Relaxed structures from a DFT study of interstitial H in HfZrO4 (P21)

They can include metastable forms and reference structures, such as a clean host or a free molecule. Learned potentials proposed many of the starting structures, and made any amorphous part.

A periodic cell (HHf16O64Zr16, charge +1), relaxed in r2SCAN:
97
Lattice="-0.0046 0 10.5321 10.0993 0 5.2652 -0.0023 10.1551 5.266" pbc="T T T"
O 2.146 0.691 1.922
Zr 1.202 2.547 2.451
Zr 3.862 0.029 2.823
O 2.915 3.242 3.325
O 0.146 1.304 3.836
O 0.194 6.372 3.845
O 5.25 1.285 3.878
O 0.239 3.859 4.038
O 2.869 5.819 4.543
O 2.854 0.766 4.564
O 7.907 0.75 4.574
Hf 3.897 2.565 5.088
Hf 1.196 0.005 5.422
Hf 6.228 0.01 5.44
Hf 1.202 5.112 5.424
O 2.205 3.291 5.949
O 2.204 8.35 5.945
O 7.263 3.286 5.96
O 9.925 1.272 6.424
O 4.864 1.287 6.48
O 4.866 6.364 6.452
O 4.875 3.829 6.645
O 2.149 0.712 7.183
O 7.224 0.713 7.235
O 2.177 5.799 7.175
O 7.216 5.79 7.177
Zr 1.206 2.558 7.723
Zr 6.244 2.571 7.719
Zr 1.206 7.627 7.729
Zr 6.246 7.629 7.724
Zr 8.934 5.102 8.034
Zr 3.876 0.019 8.056
Zr 3.887 5.102 8.052
O 2.91 3.246 8.593
O 7.968 3.223 8.613
O 2.899 8.336 8.61
O 7.948 8.319 8.606
O 0.192 1.284 9.104
O 0.195 6.365 9.122
O 5.249 6.363 9.12
O 5.288 1.273 9.164
O 0.214 3.825 9.312
O 5.261 3.824 9.308
O 0.188 8.915 9.322
O 5.253 8.904 9.333
O 2.88 0.754 9.825
O 2.864 5.825 9.816
O 7.926 5.801 9.821
O 7.944 0.648 9.922
Hf 3.89 2.568 10.354
Hf 8.997 2.669 10.358
Hf 3.889 7.624 10.36
Hf 8.937 7.612 10.351
H 8.542 0.32 10.64
Hf 1.202 0.005 10.673
Hf 1.186 5.093 10.687
Hf 6.239 5.084 10.688
O 2.215 3.291 11.218
O 7.269 3.276 11.217
O 2.2 8.372 11.213
O 7.271 8.377 11.225
O 9.863 1.269 11.678
O 4.869 6.355 11.714
O 9.918 6.359 11.723
O 4.807 1.288 11.765
O 4.892 3.816 11.913
O 9.932 3.829 11.909
O 4.877 8.897 11.932
O 9.944 8.888 11.912
O 7.19 0.683 12.436
O 2.168 5.803 12.437
O 7.22 5.79 12.436
Zr 6.251 2.55 12.995
Zr 1.179 7.641 12.979
Zr 6.248 7.625 12.989
Zr 8.966 10.142 13.235
Zr 3.878 5.086 13.3
Zr 8.927 5.102 13.322
Zr 8.909 0.01 13.36
O 7.961 8.319 13.85
O 7.96 3.246 13.858
O 2.882 8.344 13.86
O 5.239 6.353 14.375
O 5.261 3.822 14.579
O 0.19 8.902 14.589
O 5.226 8.886 14.59
O 7.909 5.817 15.084
Hf 8.942 2.56 15.614
Hf 3.863 7.602 15.605
Hf 8.919 7.615 15.613
Hf 6.224 5.091 15.949
Hf 6.077 10.132 16.011
O 7.236 8.367 16.477
O 9.907 6.357 16.982
O 9.926 3.813 17.184
O 4.846 8.899 17.199
O 9.896 8.908 17.182

A periodic cell (HHf16O64Zr16, charge -1), relaxed in r2SCAN:
97
Lattice="-0.0046 0 10.5321 10.0993 0 5.2652 -0.0023 10.1551 5.266" pbc="T T T"
O 2.087 0.656 1.913
Zr 1.239 2.529 2.482
Zr 3.885 0.101 2.797
O 2.529 3.719 3.616
O 0.174 6.313 3.786
O 5.412 1.223 3.945
O 0.2 1.269 3.872
O 0.052 3.795 4.102
O 2.852 0.68 4.599
O 7.959 0.696 4.587
Hf 3.84 2.481 4.947
Hf 1.283 4.965 5.315
O 7.252 3.297 5.938
O 2.203 8.384 5.946
O 2.227 3.196 6.007
O 4.822 1.3 6.446
O 4.85 6.389 6.441
O 9.886 1.271 6.47
O 4.874 3.848 6.642
O 2.163 5.74 7.138
O 2.12 0.676 7.199
O 7.199 0.705 7.182
O 7.189 5.788 7.158
Zr 1.182 2.53 7.741
Zr 6.196 2.558 7.699
Zr 1.195 7.593 7.683
Zr 6.215 7.641 7.72
Zr 3.863 0.037 8.036
Zr 8.935 0.009 8.043
Zr 3.862 5.091 8.035
Zr 8.89 5.052 8.044
O 7.887 3.222 8.598
O 2.879 3.256 8.632
O 2.874 8.317 8.577
O 7.936 8.311 8.587
O 0.187 1.259 9.131
O 5.23 1.296 9.109
O 0.174 6.333 9.082
O 5.218 6.358 9.106
O 5.234 3.826 9.322
O 0.184 8.876 9.316
O 5.227 8.892 9.313
O 0.183 3.797 9.351
O 7.914 0.723 9.811
O 2.849 0.758 9.838
O 2.832 5.822 9.804
O 7.871 5.813 9.802
Hf 3.848 7.638 10.322
Hf 8.944 7.574 10.342
Hf 8.882 2.528 10.38
Hf 3.887 2.554 10.353
Hf 6.244 0.002 10.677
Hf 1.167 5.077 10.693
Hf 6.2 5.1 10.687
Hf 1.131 10.14 10.702
Hf 6.233 10.151 10.705
O 7.218 3.296 11.232
O 7.258 8.325 11.205
O 2.183 8.362 11.208
O 2.232 3.282 11.29
O 4.904 1.284 11.682
O 9.879 1.256 11.734
O 9.936 6.301 11.653
O 4.853 6.386 11.707
O 4.822 3.848 11.933
O 9.934 3.777 11.946
O 4.868 8.911 11.913
O 9.907 8.865 11.916
O 7.218 0.711 12.438
O 7.209 5.786 12.433
O 2.176 5.854 12.393
Zr 6.18 2.556 12.992
Zr 1.185 7.629 12.988
Zr 6.239 7.642 12.967
Zr 8.922 5.063 13.285
Zr 3.845 5.176 13.34
H 3.637 2.058 13.473
O 2.896 8.37 13.845
O 7.92 3.223 13.859
O 7.94 8.323 13.851
O 5.246 6.378 14.386
O 5.175 3.82 14.541
O 0.195 8.861 14.586
O 5.261 8.923 14.56
O 7.891 5.805 15.069
O 2.842 6.001 15.092
Hf 8.913 2.525 15.623
Hf 8.915 7.598 15.598
Hf 3.888 7.698 15.624
Hf 6.203 5.093 15.95
Hf 1.155 10.152 15.954
O 7.243 8.349 16.471
O 9.893 6.33 16.95
O 9.949 3.791 17.227
O 4.87 8.936 17.185
O 9.903 8.873 17.186
Zr 8.902 10.153 18.596

A periodic cell (HHf16O64Zr16, charge -3), relaxed in r2SCAN:
97
Lattice="-0.0046 0 10.5321 10.0993 0 5.2652 -0.0023 10.1551 5.266" pbc="T T T"
O 1.819 0.139 2.112
Zr 1.492 2.29 2.304
Zr 3.827 0.07 2.686
O 2.793 3.41 3.531
O 0.18 6.396 3.823
O 0.202 1.328 3.886
O 5.243 1.289 3.879
O 0.102 3.913 4.178
O 2.821 0.83 4.514
O 7.884 0.769 4.55
O 2.859 5.836 4.552
Hf 3.893 2.567 5.091
Hf 6.222 0.008 5.422
Hf 1.168 0.067 5.401
Hf 1.212 5.092 5.438
O 2.143 8.218 5.864
O 7.282 3.29 5.99
O 2.241 3.303 6.07
O 4.866 6.337 6.433
O 9.765 1.23 6.501
O 4.844 1.271 6.465
O 4.878 3.8 6.71
O 2.156 0.717 7.21
O 7.167 0.669 7.204
O 2.166 5.777 7.22
O 7.22 5.775 7.197
Zr 6.211 7.622 7.714
Zr 1.218 7.71 7.689
Zr 6.213 2.534 7.782
Zr 1.192 2.572 7.772
Zr 8.954 0.041 8.049
Zr 3.891 0.001 8.054
Zr 3.85 5.046 8.122
Zr 8.964 5.046 8.059
O 7.937 3.232 8.604
O 2.941 8.283 8.581
O 7.935 8.335 8.581
O 2.858 3.194 8.764
O 0.176 1.293 9.145
O 5.239 1.251 9.128
O 5.223 6.343 9.09
O 0.178 6.414 9.101
O 0.18 8.931 9.315
O 5.25 8.914 9.293
O 5.234 3.794 9.382
O 0.247 3.858 9.377
O 7.925 0.738 9.817
O 7.887 5.812 9.814
O 2.832 5.888 9.805
O 2.975 0.487 9.898
Hf 3.875 7.642 10.328
Hf 8.915 7.601 10.336
Hf 8.969 2.563 10.357
Hf 3.712 2.402 10.587
Hf 6.23 5.029 10.699
Hf 1.19 5.162 10.757
H 1.731 1.856 10.988
O 7.217 8.335 11.184
O 2.196 8.445 11.179
O 7.313 3.28 11.253
O 2.534 3.818 11.512
O 5 1.218 11.699
O 4.873 6.326 11.662
O 9.921 6.339 11.702
O 9.916 1.307 11.752
O 9.826 8.845 11.863
O 4.857 8.877 11.906
O 4.998 3.774 12.04
O 9.949 3.819 11.999
O 7.248 0.681 12.435
O 7.248 5.793 12.447
O 2.169 6.036 12.451
Zr 6.293 2.524 13.045
Zr 6.226 7.596 12.968
Zr 1.161 7.724 12.987
Zr 3.757 5.023 13.24
Zr 8.917 0.032 13.336
Zr 8.953 5.117 13.326
O 2.908 8.33 13.826
O 7.989 3.266 13.901
O 7.935 8.316 13.852
O 5.212 6.324 14.334
O 5.284 8.863 14.541
O 5.26 3.8 14.637
O 0.172 8.923 14.567
O 7.901 5.821 15.097
Hf 3.881 7.601 15.573
Hf 8.927 7.64 15.593
Hf 8.975 2.579 15.677
Hf 6.251 10.129 15.913
Hf 6.228 5.075 15.97
Hf 1.147 10.149 15.976
O 7.239 8.324 16.475
O 9.881 6.388 16.994
O 4.842 8.868 17.137
O 10.028 3.795 17.189
O 9.885 8.937 17.155

A periodic cell (HHf16O64Zr16, charge -2, atomic moments summing to 0.7 μB), relaxed in r2SCAN:
97
Lattice="-0.0046 0 10.5321 10.0993 0 5.2652 -0.0023 10.1551 5.266" pbc="T T T"
O 1.984 0.309 2.059
Zr 1.372 2.39 2.271
O 2.884 3.268 3.442
O 0.184 6.396 3.843
O 0.213 1.308 3.87
O 5.247 1.271 3.885
O 0.16 3.88 4.112
O 2.854 5.795 4.541
O 2.868 0.759 4.572
O 7.879 0.764 4.551
Hf 3.891 2.552 5.112
Hf 1.172 0.05 5.409
Hf 6.23 0 5.444
Hf 1.191 5.089 5.429
O 2.167 8.251 5.895
O 2.225 3.293 6.026
O 7.279 3.28 5.984
O 4.861 6.329 6.438
O 9.752 1.216 6.511
O 4.852 1.266 6.48
O 4.881 3.796 6.717
O 2.15 0.716 7.209
O 7.164 0.675 7.214
O 2.164 5.776 7.202
O 7.221 5.775 7.191
Zr 1.174 2.565 7.749
Zr 6.235 7.605 7.714
Zr 1.213 7.673 7.698
Zr 6.228 2.53 7.772
Zr 3.883 0 8.06
Zr 8.937 0.027 8.068
Zr 3.857 5.069 8.099
Zr 8.961 5.068 8.061
Zr 3.877 10.152 8.058
O 7.937 3.253 8.605
O 2.934 8.288 8.595
O 7.938 8.333 8.593
O 2.856 3.209 8.713
O 0.157 1.292 9.125
O 5.236 6.336 9.097
O 0.176 6.401 9.113
O 5.241 1.267 9.151
O 0.19 8.919 9.317
O 5.245 8.897 9.316
O 5.202 3.79 9.398
O 0.247 3.853 9.359
O 7.909 0.738 9.829
O 7.906 5.813 9.815
O 2.828 5.897 9.789
O 2.957 0.566 9.858
Hf 8.975 2.558 10.339
Hf 3.872 7.623 10.357
Hf 8.931 7.62 10.352
Hf 3.755 2.481 10.48
Hf 1.168 0.034 10.716
Hf 6.246 5.034 10.703
Hf 1.185 5.178 10.739
H 1.646 1.926 10.939
O 7.311 3.265 11.243
O 7.236 8.344 11.202
O 2.194 8.422 11.197
O 2.558 3.836 11.471
O 4.872 1.236 11.749
O 9.905 1.301 11.741
O 4.871 6.315 11.671
O 9.916 6.347 11.716
O 4.864 8.865 11.924
O 9.878 8.86 11.896
O 5.012 3.777 12.021
O 9.937 3.823 11.965
O 7.205 0.685 12.444
O 7.244 5.788 12.443
O 2.159 6.016 12.461
Zr 6.286 2.53 13.046
Zr 6.223 7.589 12.988
Zr 1.162 7.72 12.999
Zr 3.759 4.995 13.227
Zr 8.905 0.025 13.33
Zr 8.947 5.112 13.33
O 2.902 8.334 13.848
O 7.985 3.266 13.896
O 7.937 8.308 13.855
O 5.208 6.314 14.337
O 5.263 3.79 14.641
O 0.174 8.934 14.583
O 5.27 8.866 14.572
O 7.896 5.824 15.094
Hf 3.874 7.584 15.579
Hf 8.919 7.642 15.603
Hf 8.968 2.566 15.659
Hf 6.213 10.15 15.947
Hf 6.225 5.067 15.962
O 7.239 8.343 16.481
O 9.875 6.387 17.003
O 10.011 3.803 17.163
O 4.858 8.864 17.174
O 9.888 8.932 17.165

A periodic cell (HHf16O64Zr16, atomic moments summing to 0.7 μB), relaxed in r2SCAN:
97
Lattice="-0.0046 0 10.5321 10.0993 0 5.2652 -0.0023 10.1551 5.266" pbc="T T T"
O 2.135 0.754 1.897
Zr 1.026 2.526 2.396
Zr 3.899 0.08 2.797
O 2.855 3.242 3.267
O 0.165 1.263 3.849
O 0.186 6.349 3.857
O 5.37 1.229 3.963
O 0.206 3.81 4.027
O 2.852 5.812 4.542
O 7.951 0.692 4.575
O 2.863 0.765 4.585
Hf 3.914 2.499 5.154
Hf 1.181 0.002 5.42
Hf 1.172 5.085 5.421
O 7.212 3.243 5.941
O 2.219 3.29 5.924
O 2.197 8.361 5.954
O 4.853 1.265 6.499
O 9.867 1.278 6.452
O 4.847 6.341 6.454
O 4.872 3.801 6.682
O 2.156 0.714 7.179
O 7.201 0.692 7.195
O 2.154 5.787 7.172
O 7.192 5.77 7.177
Zr 1.172 2.546 7.713
Zr 6.238 2.541 7.746
Zr 1.189 7.629 7.732
Zr 6.221 7.633 7.723
Zr 3.864 -0.001 8.057
Zr 3.864 5.085 8.054
Zr 8.902 5.106 8.057
O 2.885 3.242 8.591
O 7.954 3.246 8.592
O 7.954 8.297 8.59
O 2.867 8.354 8.614
O 0.187 1.278 9.111
O 5.224 1.269 9.116
O 0.172 6.346 9.117
O 5.227 6.341 9.119
O 0.183 3.814 9.294
O 5.233 3.807 9.331
O 0.188 8.886 9.331
O 5.254 8.875 9.316
O 2.846 0.725 9.814
O 7.896 0.75 9.821
O 2.837 5.822 9.813
O 7.896 5.806 9.825
Hf 3.852 2.532 10.342
Hf 3.867 7.635 10.328
Hf 8.939 7.619 10.349
Hf 8.91 2.546 10.361
Hf 1.173 0.004 10.699
Hf 1.162 5.077 10.678
Hf 6.215 5.074 10.694
Hf 6.24 10.141 10.703
O 2.155 3.265 11.209
O 7.229 3.283 11.22
O 7.262 8.332 11.228
O 2.203 8.367 11.231
O 4.884 1.261 11.675
O 9.906 1.276 11.712
O 9.894 6.35 11.721
O 4.842 6.368 11.725
O 4.806 3.825 11.926
O 9.915 3.811 11.903
O 4.87 8.89 11.916
O 9.92 8.89 11.927
O 7.207 0.693 12.449
O 2.147 5.787 12.432
O 7.181 5.778 12.452
Zr 6.161 2.522 12.991
Zr 1.181 7.629 12.988
Zr 6.236 7.637 12.984
Zr 8.912 0.002 13.317
H 3.482 2.603 13.309
Zr 8.899 5.079 13.314
Zr 3.886 5.181 13.305
Zr 8.901 10.14 13.328
O 7.907 3.25 13.863
O 2.906 8.297 13.86
O 7.941 8.317 13.873
O 5.249 6.368 14.396
O 5.169 3.822 14.592
O 0.204 8.889 14.585
O 5.245 8.894 14.579
O 7.897 5.801 15.095
Hf 8.884 2.541 15.573
Hf 3.881 7.634 15.636
Hf 8.927 7.609 15.625
Hf 6.212 5.065 15.955
Hf 6.23 10.145 15.953
O 7.251 8.343 16.488
O 9.901 6.353 16.993
O 9.845 3.822 17.143
O 4.863 8.887 17.178
O 9.919 8.889 17.189

A periodic cell (HHf16O64Zr16, charge +1), relaxed in r2SCAN:
97
Lattice="-0.0046 0 10.5321 10.0993 0 5.2652 -0.0023 10.1551 5.266" pbc="T T T"
O 2.109 0.619 2.027
Zr 1.118 2.684 2.468
H 1.546 0.372 2.804
O 2.872 3.237 3.347
O 0.229 1.268 3.824
O 5.278 1.287 3.912
O 0.165 6.359 3.875
O 0.18 3.83 4.057
O 2.866 0.711 4.565
O 7.916 0.723 4.584
O 2.833 5.824 4.565
Hf 3.858 2.542 5.11
Hf 1.16 5.096 5.444
Hf 6.231 0.019 5.472
O 2.18 3.281 5.965
O 7.225 3.272 5.957
O 2.178 8.353 5.957
O 4.837 1.282 6.493
O 9.941 1.305 6.46
O 4.842 6.35 6.461
O 4.847 3.818 6.666
O 2.153 0.713 7.212
O 7.202 0.731 7.2
O 2.143 5.783 7.19
O 7.185 5.778 7.18
Zr 1.165 2.562 7.733
Zr 6.214 2.57 7.739
Zr 1.188 7.622 7.731
Zr 6.242 7.605 7.726
Zr 3.864 0.012 8.086
Zr 8.892 0.012 8.065
Zr 3.86 5.091 8.065
Zr 8.886 5.119 8.072
Zr 4.011 10.136 8.125
O 2.877 3.248 8.623
O 7.939 3.253 8.608
O 2.901 8.332 8.608
O 7.938 8.314 8.607
O 0.163 1.27 9.109
O 0.172 6.358 9.132
O 5.219 6.361 9.133
O 5.222 1.284 9.16
O 0.18 3.814 9.331
O 5.235 3.824 9.328
O 0.211 8.907 9.33
O 5.26 8.898 9.346
O 7.907 0.744 9.843
O 2.836 5.827 9.838
O 7.876 5.832 9.836
O 2.829 0.745 9.903
Hf 8.905 2.549 10.366
Hf 3.862 2.558 10.37
Hf 3.862 7.621 10.37
Hf 8.905 7.623 10.376
Hf 6.212 0.011 10.705
Hf 1.147 5.101 10.682
Hf 6.198 5.093 10.703
Hf 1.178 10.154 10.744
O 2.168 3.267 11.247
O 7.232 3.28 11.228
O 2.191 8.35 11.244
O 7.24 8.368 11.246
O 9.895 1.282 11.718
O 4.832 6.359 11.738
O 9.887 6.363 11.74
O 4.801 1.27 11.777
O 4.846 3.819 11.926
O 9.896 3.823 11.927
O 9.916 8.912 11.938
O 4.858 8.901 11.952
O 7.174 0.72 12.463
O 2.119 5.76 12.461
O 7.187 5.785 12.455
Zr 6.219 2.574 12.999
Zr 1.17 7.616 13.007
Zr 6.217 7.625 13.012
Zr 8.886 0.009 13.317
Zr 3.844 5.088 13.334
Zr 8.899 5.097 13.333
O 7.925 3.252 13.879
O 2.873 8.335 13.883
O 7.937 8.337 13.875
O 5.212 6.352 14.394
O 5.213 3.816 14.593
O 0.167 8.889 14.593
O 5.231 8.895 14.614
O 7.882 5.836 15.098
Hf 8.904 2.542 15.627
Hf 3.855 7.618 15.634
Hf 8.923 7.635 15.626
Hf 1.114 10.14 15.903
Hf 6.202 5.08 15.952
O 7.254 8.377 16.499
O 9.886 6.372 16.997
O 9.864 3.861 17.182
O 4.877 8.883 17.21
O 9.917 8.9 17.207

A periodic cell (HHf16O64Zr16, charge -1), relaxed in r2SCAN:
97
Lattice="-0.0046 0 10.5321 10.0993 0 5.2652 -0.0023 10.1551 5.266" pbc="T T T"
O 2.137 0.622 1.972
Zr 1.209 2.466 2.328
O 2.878 3.176 3.368
O 0.213 1.285 3.875
O 5.251 1.257 3.877
O 0.196 6.382 3.856
O 0.197 3.84 4.06
O 2.853 5.785 4.535
O 2.882 0.713 4.588
O 7.881 0.746 4.562
Hf 3.881 2.524 5.105
Hf 1.175 0.023 5.424
Hf 1.184 5.079 5.42
O 2.219 8.357 5.949
O 2.221 3.286 5.992
O 7.283 3.255 5.967
O 4.874 6.335 6.432
O 4.844 1.263 6.477
O 9.668 1.185 6.578
O 4.891 3.8 6.692
O 7.132 0.646 7.238
O 2.156 0.714 7.2
O 2.189 5.798 7.167
O 7.222 5.77 7.178
Zr 6.261 2.527 7.733
Zr 1.191 2.552 7.743
Zr 1.212 7.642 7.706
Zr 6.248 7.605 7.723
Zr 3.875 0.012 8.076
Zr 3.881 5.086 8.059
Zr 8.943 5.09 8.066
Zr 3.901 10.145 8.081
O 7.955 3.249 8.605
O 2.909 8.326 8.606
O 7.951 8.31 8.607
O 2.889 3.255 8.659
O 0.131 1.274 9.101
O 5.246 6.338 9.1
O 0.19 6.373 9.121
O 5.253 1.272 9.151
O 0.261 3.835 9.342
O 0.19 8.897 9.336
O 5.256 8.878 9.338
O 5.252 3.801 9.361
O 2.888 0.74 9.834
O 7.928 5.818 9.821
O 2.844 5.876 9.791
O 7.903 0.743 9.851
Hf 8.971 2.549 10.351
Hf 3.896 2.554 10.379
Hf 3.878 7.623 10.367
Hf 8.951 7.635 10.373
Hf 1.148 0.099 10.724
Hf 6.27 5.06 10.705
Hf 1.205 5.152 10.714
Hf 6.233 10.146 10.718
H 1.267 2.053 10.916
O 7.313 3.27 11.242
O 7.256 8.344 11.224
O 2.198 8.388 11.217
O 2.52 3.661 11.428
O 9.906 1.284 11.734
O 4.87 6.316 11.678
O 9.925 6.345 11.721
O 4.836 1.271 11.752
O 9.945 3.816 11.945
O 4.859 8.864 11.943
O 9.93 8.874 11.938
O 5.013 3.797 11.982
O 7.246 5.785 12.443
O 7.19 0.688 12.454
O 2.167 5.939 12.456
Zr 6.289 2.53 13.042
Zr 6.213 7.587 12.999
Zr 1.172 7.692 13.011
Zr 3.784 4.981 13.236
Zr 8.897 0.001 13.326
Zr 8.946 5.095 13.334
Zr 8.894 10.141 13.371
O 7.986 3.256 13.9
O 7.928 8.28 13.877
O 2.888 8.353 13.879
O 5.207 6.302 14.336
O 5.239 3.777 14.62
O 0.187 8.931 14.607
O 5.246 8.868 14.606
O 7.904 5.808 15.099
Hf 8.999 2.536 15.648
Hf 3.86 7.585 15.601
Hf 8.924 7.619 15.623
Hf 6.226 5.052 15.947
Hf 6.206 10.153 15.967
O 7.256 8.36 16.493
O 9.898 6.366 17.001
O 9.972 3.816 17.164
O 4.88 8.877 17.208
O 9.905 8.91 17.187

A periodic cell (HHf16O64Zr16, charge -1), relaxed in r2SCAN:
97
Lattice="-0.0046 0 10.5321 10.0993 0 5.2652 -0.0023 10.1551 5.266" pbc="T T T"
O 2.17 0.72 1.928
Zr 1.136 2.647 2.447
O 2.912 3.26 3.345
O 0.167 1.305 3.856
O 5.227 1.252 3.856
O 0.239 6.37 3.854
O 0.119 3.806 4.115
O 2.839 5.823 4.523
O 7.878 0.692 4.559
O 2.84 0.769 4.557
Hf 3.874 2.545 5.082
Hf 1.159 0.063 5.422
Hf 1.169 5.083 5.427
O 7.154 3.201 5.909
O 2.189 3.282 5.954
O 2.218 8.364 5.984
O 4.866 6.34 6.443
O 4.834 1.252 6.457
O 9.908 1.257 6.459
O 4.842 3.803 6.655
O 2.142 0.736 7.2
O 7.196 0.683 7.195
O 7.227 5.748 7.184
O 2.158 5.786 7.162
Zr 6.232 2.539 7.713
Zr 1.173 2.568 7.745
Zr 1.179 7.62 7.748
Zr 6.234 7.59 7.749
Zr 8.996 5.073 8.045
Zr 3.859 0.017 8.06
Zr 8.928 0.019 8.053
Zr 3.857 5.072 8.054
Zr 3.841 10.138 8.079
O 2.911 3.222 8.592
O 7.92 3.231 8.602
O 2.885 8.29 8.628
O 7.944 8.31 8.601
O 0.163 1.28 9.125
O 5.231 1.263 9.129
O 5.218 6.319 9.105
O 0.174 6.373 9.141
O 0.22 3.826 9.323
O 5.252 3.802 9.317
O 0.196 8.918 9.334
O 5.212 8.847 9.381
O 7.897 0.716 9.836
O 2.846 0.754 9.833
O 2.818 5.762 9.796
O 7.929 5.823 9.806
Hf 3.897 2.53 10.348
Hf 8.891 2.526 10.369
Hf 3.801 7.538 10.432
Hf 8.943 7.621 10.353
Hf 1.186 0.011 10.724
Hf 6.263 5.069 10.669
Hf 6.195 10.124 10.706
Hf 1.189 5.019 10.834
O 2.184 3.242 11.204
O 7.223 3.26 11.229
O 7.271 8.349 11.235
O 2.205 8.503 11.216
O 4.854 1.263 11.728
O 9.883 1.291 11.743
O 4.979 6.342 11.684
O 9.913 6.355 11.723
O 4.843 3.808 11.915
O 9.909 3.821 11.94
O 9.927 8.882 11.941
O 4.868 8.858 11.979
O 2.471 6.187 12.249
O 7.252 5.765 12.446
O 7.201 0.707 12.455
H 1.211 4.569 12.816
Zr 6.206 2.546 12.999
Zr 6.258 7.605 12.995
Zr 1.207 7.698 12.98
Zr 8.904 0.007 13.331
Zr 3.859 5.094 13.311
Zr 8.949 5.092 13.344
O 7.938 3.241 13.853
O 7.96 8.314 13.88
O 2.873 8.391 13.92
O 5.221 6.338 14.366
O 5.25 3.81 14.573
O 0.185 8.912 14.605
O 5.249 8.878 14.617
O 7.898 5.815 15.106
Hf 8.887 2.515 15.587
Hf 3.878 7.618 15.627
Hf 8.937 7.619 15.625
Hf 6.231 5.058 15.967
Hf 6.22 10.137 15.978
O 7.251 8.339 16.503
O 9.947 6.356 17.031
O 9.664 3.726 17.064
O 4.873 8.872 17.225
O 9.903 8.903 17.189

A periodic cell (HHf16O64Zr16, charge -2, atomic moments summing to 0.7 μB), relaxed in r2SCAN:
97
Lattice="-0.0046 0 10.5321 10.0993 0 5.2652 -0.0023 10.1551 5.266" pbc="T T T"
O 1.855 0.106 2.113
Zr 1.435 2.284 2.276
Zr 3.849 0.011 2.716
O 2.811 3.422 3.44
O 5.217 1.296 3.818
O 0.188 6.391 3.823
O 0.186 1.334 3.861
O 0.087 3.916 4.167
O 2.821 0.825 4.492
O 7.887 0.778 4.54
O 2.87 5.848 4.562
Hf 3.875 2.583 5.061
Hf 6.225 0.021 5.407
Hf 1.164 0.06 5.394
Hf 1.195 5.094 5.421
O 2.148 8.225 5.865
O 2.222 3.302 6.005
O 7.265 3.29 5.963
O 4.849 1.286 6.419
O 4.867 6.347 6.444
O 9.827 1.242 6.458
O 4.878 3.817 6.684
O 2.162 0.719 7.183
O 7.188 0.694 7.177
O 2.157 5.779 7.212
O 7.219 5.779 7.191
Zr 6.221 2.544 7.74
Zr 1.198 2.58 7.748
Zr 6.232 7.615 7.718
Zr 1.21 7.709 7.687
Zr 3.875 0.019 8.043
Zr 8.955 0.051 8.036
Zr 8.968 5.046 8.05
Zr 3.85 5.072 8.085
O 2.909 3.201 8.647
O 7.921 3.244 8.598
O 2.963 8.251 8.575
O 7.932 8.352 8.584
O 0.194 1.309 9.133
O 5.231 1.263 9.085
O 5.237 6.35 9.107
O 0.185 6.413 9.097
O 0.22 3.861 9.34
O 0.189 8.933 9.304
O 5.232 8.928 9.291
O 5.236 3.803 9.375
O 7.925 0.756 9.798
O 7.883 5.834 9.809
O 2.851 5.852 9.82
O 2.904 0.656 9.908
Hf 3.876 7.627 10.342
Hf 8.915 7.61 10.329
Hf 8.959 2.574 10.35
Hf 3.846 2.481 10.471
Hf 1.173 5.14 10.715
Hf 6.233 5.066 10.693
O 7.293 3.312 11.242
O 2.301 3.533 11.235
O 2.202 8.421 11.178
O 7.212 8.35 11.181
O 5.056 1.224 11.643
O 9.924 1.306 11.728
O 4.872 6.345 11.696
O 9.916 6.349 11.7
O 4.858 8.899 11.911
O 9.821 8.85 11.866
O 4.91 3.78 11.993
O 9.944 3.824 11.98
O 7.278 0.698 12.425
H 3.202 1.777 12.425
O 7.231 5.81 12.446
O 2.177 5.922 12.437
Zr 6.284 2.531 12.999
Zr 6.236 7.632 12.967
Zr 1.177 7.682 12.976
Zr 8.942 0.036 13.328
Zr 3.831 5.085 13.312
Zr 8.946 5.118 13.311
O 2.9 8.351 13.839
O 7.97 3.272 13.878
O 7.929 8.347 13.861
O 5.234 6.351 14.364
O 5.261 3.821 14.611
O 0.181 8.914 14.557
O 5.263 8.883 14.553
O 7.912 5.829 15.089
Hf 8.959 2.585 15.644
Hf 3.888 7.613 15.592
Hf 8.939 7.64 15.591
Hf 6.288 10.12 15.9
Hf 6.239 5.085 15.967
Hf 1.148 10.134 15.977
O 7.248 8.324 16.478
O 9.889 6.384 16.988
O 9.96 3.799 17.186
O 4.85 8.873 17.154
O 9.905 8.926 17.155
